Relaxed structures: amorphous Hf89Al11 oxynitride with 25% N

A learned potential made each cell by melting and quenching, and DFT then relaxed it at 0 K.

A cell of the glass, with its volume free (Al4Hf33N16O48), relaxed in r2SCAN+rVV10:
101
Lattice="10.6886 0 0 0 10.6886 0 0 0 10.6886" pbc="T T T"
O 3.707 3.013 0.085
Hf 8.841 8.788 0.123
O 2.548 8.018 0.165
Hf 7.417 5.04 0.262
O 0.512 5.352 0.334
O 10.651 7.732 0.335
O 2.503 10.401 0.528
Al 5.381 2.437 0.574
Hf 4.251 6.961 0.833
O 8.369 6.988 1.036
N 10.135 10.268 0.958
O 1.148 2.27 1.132
Hf 2.044 4.224 1.157
Al 6.434 0.176 1.437
N 5.989 5.999 1.447
Hf 1.131 9.113 1.405
O 7.259 9.322 1.442
O 4.775 0.973 1.54
O 9.166 1.991 1.647
O 8.659 4.573 1.809
Hf 2.7 1.149 1.873
Hf 10.145 6.032 1.928
N 6.123 3.286 2.022
N 3.36 5.744 2.179
O 4.833 8.278 2.356
Hf 6.996 7.482 2.601
Hf 10.156 0.605 2.782
N 3.295 2.943 2.873
Hf 7.958 2.933 2.925
N 0.884 4.764 2.915
O 0.734 7.616 2.894
O 6.841 0.862 3.025
Hf 5.075 4.755 2.975
N 1.375 10.563 2.952
O 8.879 6.883 3.525
O 3.734 0.074 3.576
Hf 5.021 1.765 3.727
O 9.284 9.667 3.694
Hf 2.148 6.287 3.773
Al 1.815 3.461 3.958
O 6.339 6.033 4.081
O 8.815 1.419 4.187
O 6.649 8.776 4.243
O 0.682 2.103 4.288
Hf 4.655 9.132 4.323
O 8.647 3.869 4.642
N 5.802 3.474 4.711
Hf 10.029 8.032 4.691
O 3.429 7.584 4.755
Hf 1.991 0.397 4.962
Hf 7.805 10.389 4.952
N 2.704 4.722 5.069
O 5.836 0.318 5.26
O 0.76 9.432 5.404
N 3.517 1.875 5.539
Hf 7.145 4.917 5.543
O 0.835 6.795 5.512
Hf 9.671 2.354 5.826
O 8.792 8.603 6.15
N 3.454 9.824 6.131
Hf 4.226 3.693 6.153
O 8.879 0.526 6.499
Hf 2.09 8.322 6.487
O 0.72 1.017 6.607
O 8.494 5.834 6.736
N 0.2 3.647 6.839
Hf 1.528 5.205 6.801
Hf 4.604 0.731 6.906
O 5.475 5.365 6.882
O 8.21 3.117 7.261
O 6.332 8.206 7.254
O 5.352 2.664 7.691
N 2.767 6.715 7.725
N 2.864 3.876 7.8
Hf 4.74 7.021 7.842
Hf 8.175 7.491 7.859
Hf 10.278 10.36 7.929
O 6.319 0.284 8.044
Hf 1.51 2.271 8.044
O 0.148 5.965 8.258
N 1.262 8.857 8.281
O 3.253 1.027 8.396
Hf 9.501 4.394 8.369
Al 6.092 9.386 8.657
Hf 7.171 2.06 8.795
O 9.446 8.711 8.82
O 4.409 8.994 8.913
O 8.87 0.795 9.127
N 0.801 0.668 9.249
Hf 4.222 4.258 9.262
O 8.22 5.865 9.27
Hf 2.551 10.057 9.273
O 0.315 3.259 9.378
O 5.104 6.184 9.568
Hf 1.352 6.834 9.614
O 7.171 8.475 9.613
O 8.562 3.295 9.929
O 6.088 3.625 9.969
O 2.855 5.435 10.286
Hf 10.124 1.751 10.477
O 6.585 1.178 10.646

A cell of the glass, with its volume free (Al4Hf33N16O48), relaxed in r2SCAN+rVV10:
101
Lattice="10.698 0 0 0 10.698 0 0 0 10.698" pbc="T T T"
Hf 9.641 1.986 0.288
Hf 6.236 5.902 0.341
Hf 0.148 8.799 0.302
O 0.61 0.163 0.483
O 8.146 0.377 0.611
N 5.548 1.453 0.622
O 1.917 5.082 0.809
O 8.193 5.547 1.008
O 0.046 6.798 0.995
Hf 7.72 9.07 1.031
Al 1.764 1.418 1.155
Hf 4.491 10.444 1.25
O 4.348 6.134 1.367
Hf 2.545 7.073 1.49
O 6.548 7.526 1.604
N 0.499 2.578 1.727
N 8.571 2.704 2.021
Hf 6.985 1.408 2.081
O 6.199 4.665 2.139
N 9.377 8.868 2.181
N 3.066 0.849 2.324
O 1.166 8.591 2.27
N 3.722 8.761 2.331
O 3.44 3.738 2.402
Hf 1.426 4.279 2.606
N 6.315 10.055 2.599
Hf 8.086 4.652 2.814
Al 4.663 5.023 2.899
O 10.18 4.818 3.007
Hf 10.394 6.98 2.992
Hf 5.411 8.153 3.15
N 1.787 6.259 3.429
Hf 2.125 10.033 3.422
Hf 10.092 2.154 3.518
O 8.347 6.598 3.615
N 0.35 0.394 3.669
O 5.692 1.696 3.741
Hf 3.68 2.325 3.842
Hf 9.489 9.816 3.913
O 8.306 0.838 3.953
O 4.605 6.505 4.003
O 1.562 2.956 4.225
O 4.885 4.02 4.37
O 7.62 3.764 4.682
Hf 6.493 10.589 4.702
O 10.314 8.148 4.785
O 2.826 0.699 4.965
Hf 2.867 7.054 5.026
O 4.993 9.224 5.003
O 7.859 9.126 5.081
O 2.294 8.956 5.209
O 9.499 5.37 5.598
Hf 8.517 7.176 5.565
O 10.081 2.472 5.694
Hf 5.938 2.967 5.741
O 3.615 2.828 5.968
Al 8.822 3.738 6.021
O 5.522 0.929 6.112
Hf 1.456 1.943 6.059
O 1.429 6.772 6.402
Hf 3.841 10.318 6.544
O 0.154 0.097 6.659
O 3.989 6.323 6.688
O 7.699 2.437 6.828
O 6.93 7.211 6.878
Hf 0.717 8.765 7.008
O 1.437 3.846 7.088
Hf 3.495 4.411 7.178
Hf 0.093 5.511 7.232
N 5.728 4.42 7.265
N 9.643 7.561 7.343
O 2.6 1.09 7.521
Hf 9.2 1.143 7.642
Al 5.607 6.276 7.555
O 9.089 4.252 7.748
N 2.641 9.131 7.812
O 5.121 9.939 8.127
N 8.021 10.292 8.139
Hf 8.071 8.263 8.39
O 5.414 2.016 8.645
Hf 7.23 3.781 8.621
O 10.633 1.554 8.991
O 0.368 9.392 9.014
O 3.341 4.305 9.114
N 0.552 5.782 9.125
Hf 1.687 0.332 9.155
O 7.592 5.816 9.246
O 5.221 6.964 9.19
Hf 6.486 0.434 9.342
Hf 3.936 8.635 9.269
O 8.066 2.033 9.373
Hf 1.366 4.071 9.931
Hf 4.399 2.732 10.16
O 5.922 4.104 10.211
Hf 9.493 5.939 10.207
N 2.369 2.131 10.267
N 8.884 8.101 10.258
O 3.345 10.336 10.275
O 9.982 3.88 10.389
O 2.256 8.004 10.474
O 5.904 9.489 10.499

A cell of the glass, with its volume free (Al4Hf33N16O48), relaxed in r2SCAN+rVV10:
101
Lattice="10.6893 0 0 0 10.6893 0 0 0 10.6893" pbc="T T T"
Hf 9.353 0.964 0.039
O 2.867 9.21 0.12
O 2.479 1.315 0.44
O 0.857 7.228 0.366
O 9.027 6.517 0.507
Hf 9.926 8.515 0.507
O 0.403 10.279 0.669
N 0.907 4.532 0.763
O 3.325 6.73 0.823
O 8.505 10.004 0.912
Hf 6.55 10.559 0.89
Hf 4.298 2.334 0.965
O 0.119 1.997 1.096
O 7.943 1.751 1.314
N 5.634 3.862 1.416
Hf 5.063 5.799 1.516
Hf 3.415 8.613 1.942
Hf 9.96 3.597 2.049
O 8.105 4.513 2.01
O 5.636 1.311 2.126
Hf 1.522 5.941 2.123
O 6.716 6.841 2.084
N 5.257 9.513 2.116
Hf 1.284 0.796 2.306
Hf 8.684 6.482 2.628
O 9.754 8.249 2.577
O 3.18 2.047 2.749
Hf 6.894 2.874 2.839
O 4.493 7.195 3.148
O 1.871 7.745 3.12
O 2.691 10.181 3.078
N 2.99 4.94 3.22
N 10.437 5.369 3.182
O 0.746 2.484 3.473
O 10.549 0.116 3.606
Hf 4.517 0.465 3.642
Hf 6.275 8.336 3.653
O 8.855 2.742 3.754
O 7.615 9.946 3.776
Hf 2.416 3.317 4.333
O 5.8 4.446 4.305
N 8.127 7.366 4.401
N 6.036 1.773 4.458
Hf 9.356 9.17 4.453
Hf 4.275 5.86 4.703
N 5.292 9.724 4.917
Hf 10.085 1.691 4.983
Al 10.357 5.374 5.048
Hf 1.84 8.222 5.085
O 3.566 1.703 5.326
O 5.765 7.209 5.444
O 0.894 4.148 5.532
Hf 6.891 0.314 5.565
O 8.908 0.242 5.686
Hf 5.336 3.134 5.848
O 0.302 9.337 5.818
O 3.511 4.301 5.872
O 8.768 5.065 5.887
N 0.497 6.784 5.871
N 3.219 7.058 6.037
O 2.955 9.729 6.134
O 1.084 1.495 6.309
Hf 7.554 6.69 6.294
Al 2.667 0.724 6.564
O 8.643 8.414 6.733
Hf 4.668 8.652 6.665
O 6.965 2.176 6.812
O 9.556 2.617 6.876
O 6.229 4.844 7.008
Hf 1.818 5.467 7.02
N 6.063 10.353 7.418
Hf 8.095 3.893 7.49
Hf 10.619 8.225 7.556
Al 0.381 2.384 7.71
O 4.652 2.761 7.796
O 6.543 7.657 7.88
O 2.891 0.841 8.291
Hf 6.003 1.395 8.533
N 0.995 3.922 8.499
O 3.335 5.745 8.509
N 0.854 6.6 8.491
O 1.581 9.023 8.496
Hf 7.714 9.365 8.466
O 4.189 8.209 8.709
Hf 4.829 4.517 8.842
N 8.621 5.373 8.764
O 0.294 1.349 9.225
N 9.57 8.971 9.222
O 7.842 0.67 9.306
O 6.76 3.385 9.253
Al 5.682 7.595 9.429
Hf 2.472 7.425 9.576
Hf 1.875 10.596 9.685
Hf 10.442 5.495 9.799
O 6.53 8.981 10.132
O 3.538 3.586 10.209
N 5.765 5.93 10.192
Hf 1.519 3.041 10.265
O 5.255 1.013 10.38
O 9.337 3.598 10.61
Hf 7.601 4.738 10.558

A cell of the glass, with its volume free (Al4Hf33N16O48), relaxed in r2SCAN+rVV10:
101
Lattice="10.7643 0 0 0 10.7643 0 0 0 10.7643" pbc="T T T"
O 1.572 7.268 0.023
O 3.534 5.129 0.093
O 4.627 9.851 0.437
O 9.031 2.982 0.482
O 1.173 9.675 0.517
O 6.985 0.715 0.732
O 0.759 5.085 0.743
O 8.424 5.203 0.96
Hf 7.988 7.101 1.017
O 3.788 7.552 1.043
N 9.529 10.56 1.325
O 2.748 0.812 1.48
O 5.968 6.447 1.467
O 9.768 7.958 1.537
Hf 0.752 0.687 1.63
Hf 2.382 6.016 1.556
O 6.975 9.058 1.578
O 0.413 2.643 1.916
Hf 8.902 3.656 2.439
Hf 5.123 8.475 2.359
Hf 7.865 0.019 2.548
O 1.435 7.229 3.019
N 6.973 3.816 3.056
O 7.669 7.035 3.125
Hf 10.623 8.667 3.149
O 9.053 1.762 3.317
O 2.465 4.75 3.296
Hf 6.185 5.628 3.376
O 3.788 9.588 3.379
O 0.718 10.524 3.426
O 4.44 6.941 3.54
O 4.503 2.2 3.827
O 8.853 9.517 3.907
O 9.673 4.647 4.048
N 6.789 0.905 4.179
Al 6.211 2.702 4.315
O 6.139 9.062 4.254
Hf 0.781 5.575 4.389
Hf 4.845 0.195 4.577
O 10.111 7.305 4.581
Hf 3.231 3.396 4.823
Hf 3.207 8.084 4.873
Hf 7.828 8.101 4.956
Al 1.078 0.116 5.123
O 5.026 4.54 5.075
O 7.283 5.958 5.197
O 2.479 1.226 5.258
Hf 8.735 1.436 5.301
O 1.266 3.768 5.295
O 1.363 9.143 5.431
N 1.91 6.617 5.73
O 7.29 2.959 5.873
O 10.279 0.269 5.959
Hf 8.73 4.636 6.063
N 3.909 9.915 6.212
O 5.046 1.54 6.269
N 4.326 7.184 6.31
O 9.757 2.918 6.44
Hf 0.233 7.801 6.477
O 10.467 5.508 6.576
Hf 5.786 5.807 6.617
O 7.908 0.308 6.825
N 9.057 8.414 6.789
O 6.608 7.847 6.896
O 3.118 3.261 7.004
Hf 0.819 3.545 7.231
Hf 3.313 1.052 7.257
Al 9.298 10.121 7.525
O 1.28 1.589 7.628
Hf 2.858 6.49 7.628
Hf 4.928 8.824 7.55
Hf 6.52 1.479 7.708
N 7.715 5.405 7.833
O 4.622 5.416 8.229
O 1.101 7.343 8.233
Hf 8.069 7.403 8.378
O 0.109 9.799 8.4
O 1.928 4.875 8.53
O 5.801 10.441 8.554
Al 1.054 0.426 8.945
O 4.731 2.04 8.863
N 7.747 2.379 8.99
N 3.85 7.792 8.994
Hf 3.725 3.796 9.183
O 10.31 4.194 9.165
N 2.839 10.681 9.156
N 8.466 10.026 9.385
Hf 7.96 4.224 9.738
Hf 0.36 6.089 9.7
N 9.45 7.21 9.89
N 6.698 7.691 9.966
O 6.021 4.535 10.112
N 0.051 1.184 10.225
N 2.482 2.659 10.244
Hf 5.09 6.359 10.328
Hf 6.579 9.757 10.344
Hf 8.738 1.175 10.402
Hf 2.878 8.863 10.455
Hf 10.117 9.19 10.541
Hf 3.747 1.068 10.619
Hf 0.547 3.151 10.755

A cell of the glass, with its volume free (Al4Hf33N16O48), relaxed in r2SCAN+rVV10:
101
Lattice="10.7142 0 0 0 10.7142 0 0 0 10.7142" pbc="T T T"
Hf 6.103 6.336 0.045
Al 8.603 8.598 0.016
N 3.795 10.366 0.149
O 6.683 0.044 0.349
Hf 0.656 2.797 0.289
Hf 8.439 4.049 0.31
O 6.888 8.173 0.383
N 1.78 8.732 0.378
N 10.013 9.842 0.395
O 4.254 7.383 0.705
O 6.908 2.652 0.753
O 9.482 2.078 0.938
O 4.469 4.74 0.945
O 1.424 0.985 1.133
O 1.77 6.166 1.211
O 9.198 7.42 1.215
N 7.041 5.237 1.544
Hf 0.389 7.959 1.633
N 9.804 4.661 1.655
Hf 3.446 9.157 1.762
Hf 9.914 0.458 2.016
O 1.83 3.343 1.96
O 4.646 1.917 2.116
Hf 5.831 3.635 2.235
Hf 6.305 0.524 2.298
Hf 3.595 6.062 2.383
O 5.34 9.504 2.391
O 8.111 10.345 2.494
Hf 8.588 6.104 2.626
Hf 2.757 1.663 2.871
Hf 0.683 4.72 2.909
O 1.985 8.121 2.929
O 10.431 9.325 3.065
O 0.814 0.995 3.532
O 6.94 2.337 3.455
N 3.136 10.382 3.502
O 10.393 6.462 3.591
O 4.606 7.387 3.588
O 5.045 4.827 3.754
O 2.302 5.66 3.859
O 7.588 7.756 3.865
O 9.235 0.752 4.285
Hf 1.337 9.677 4.267
O 6.134 0.038 4.359
Hf 8.727 9.349 4.394
O 3.168 2.711 4.506
N 10.647 3.758 4.524
O 7.933 5.329 4.478
Hf 4.73 9.345 4.576
Hf 6.17 6.472 4.77
Hf 7.403 1.416 5.2
Hf 0.029 1.876 5.273
Al 2.121 6.541 5.411
Hf 9.769 5.313 5.491
O 2.452 8.347 5.538
Hf 4.292 3.802 5.716
O 10.217 8.755 5.655
O 1.259 0.18 5.955
O 3.577 5.76 6.071
N 5.59 7.984 6.11
O 7.804 10.128 6.056
O 5.798 2.292 6.174
O 4.069 10.429 6.257
O 8.952 2.034 6.358
O 6.005 5.24 6.503
N 0.674 6.219 6.489
O 8.28 7.003 7.027
O 0.684 2.777 7.105
Hf 2.371 9.657 7.16
N 3.497 3.035 7.428
N 9.411 4.558 7.357
Hf 4.657 1.2 7.521
Hf 7.083 8.932 7.506
Hf 4.569 6.735 7.619
Hf 10.169 7.855 7.644
Hf 7.587 5.208 7.946
Hf 9.571 2.522 8.232
Al 1.853 2.152 8.267
Hf 0.715 4.995 8.254
O 2.801 0.578 8.383
O 3.244 8.228 8.41
O 0.675 9.494 8.377
N 5.997 10.557 8.47
O 2.978 5.686 8.672
O 8.59 0.853 8.875
O 7.681 3.279 8.946
O 5.888 7.774 8.854
N 8.758 8.878 8.853
O 5.456 5.316 9.021
N 0.388 6.729 9.221
N 0.402 1.306 9.315
O 5.057 2.232 9.344
Al 9.898 10.415 9.297
Hf 3.92 3.904 9.356
N 1.976 3.495 9.609
Hf 6.88 1.488 9.712
O 10.131 3.906 9.726
O 7.892 5.771 9.843
Hf 2.207 7.073 10.02
Hf 5.453 9.438 10.155
Hf 1.823 10.564 10.228

A cell of the glass, with its volume free (Al4Hf33N16O48), relaxed in r2SCAN+rVV10:
101
Lattice="10.7681 0 0 0 10.7681 0 0 0 10.7681" pbc="T T T"
N 3.007 0.582 0.286
Hf 4.977 4.069 0.36
Al 0.415 0.792 0.483
O 4.277 5.979 0.567
O 5.373 9.547 0.63
Hf 0.253 5.716 0.841
N 9.044 6.602 0.874
Hf 4.892 0.717 1.064
O 9.557 0.921 1.07
O 1.269 2.39 1.055
Hf 1.976 9.291 1.193
Al 7.194 9.533 1.16
O 7 0.605 1.497
O 6.889 4.284 1.464
N 0.599 7.75 1.533
Hf 8.289 2.267 1.565
O 8.898 9.321 1.748
O 9.731 3.946 1.793
Hf 4.773 7.571 1.762
O 3.877 3.135 1.893
N 0.967 0.04 2.256
O 1.648 5.283 2.299
N 6.678 8.128 2.444
Hf 2.384 1.483 2.724
Hf 8.794 7.372 2.773
N 3.237 8.53 2.765
O 4.357 0.625 2.961
Hf 9.886 10.66 3.019
Al 6.51 4.994 3.093
N 4.983 6.075 3.236
O 8.906 1.634 3.423
Hf 1.518 7.156 3.376
Hf 0.004 4.16 3.474
Hf 3.592 4.388 3.623
O 10.409 6.161 3.666
O 1.728 3.091 3.779
O 5.69 3.614 3.852
N 7.693 6.061 3.983
O 9.704 8.812 4.013
O 2.648 5.901 4.534
Hf 6.137 7.487 4.538
Hf 4.04 10.038 4.46
N 2.448 0.425 4.649
O 6.276 9.526 4.75
N 9.43 3.791 4.907
O 10.475 0.335 5.035
O 1.384 8.043 5.222
O 4.283 8.09 5.443
O 7.195 1.515 5.489
O 3.704 3.547 5.526
Hf 9.183 1.933 5.605
Hf 5.681 2.818 5.686
Hf 8.617 5.441 5.82
Hf 10.406 9.047 5.879
O 4.844 0.605 6.033
Hf 1.478 0.955 6.33
Hf 2.833 6.949 6.276
O 7.078 6.878 6.408
Hf 6.845 10.456 6.416
O 6.819 4.343 6.471
O 9.758 7.141 6.564
O 0.036 2.247 6.829
O 1.552 5.352 6.777
N 8.74 9.8 6.806
O 1.029 9.982 7.191
Hf 2.922 3.903 7.462
O 9.598 4.694 7.502
O 6.374 8.86 7.549
N 4.02 5.704 7.612
O 8.381 2.188 7.69
O 5.08 2.709 7.671
Al 4.37 0.918 7.75
N 2.686 1.682 7.911
Hf 6.081 5.751 7.93
Hf 8.284 8.146 7.986
O 2.098 7.635 8.094
Hf 0.242 5.915 8.253
O 6.096 0.518 8.428
O 3.912 10.041 8.42
Hf 10.034 2.981 8.657
O 1.202 3.82 8.665
Hf 6.765 2.456 8.93
O 7.834 6.328 8.901
Hf 2.019 9.509 8.916
O 10.138 7.689 8.984
O 5.278 7.28 9.284
Hf 5.654 9.24 9.331
N 6.274 4.433 9.516
Hf 3.367 6.479 9.538
O 0.341 1.586 9.632
O 3.455 4.01 9.726
O 10.034 4.804 9.926
Hf 2.221 2.352 10.008
O 1.441 6.058 10.043
N 7.752 9.07 10.026
O 8.368 2.896 10.261
O 3.086 8.363 10.438
N 0.606 9.837 10.387
Hf 8.104 5.115 10.5
O 5.565 2.151 10.607
Hf 9.75 8.561 10.743
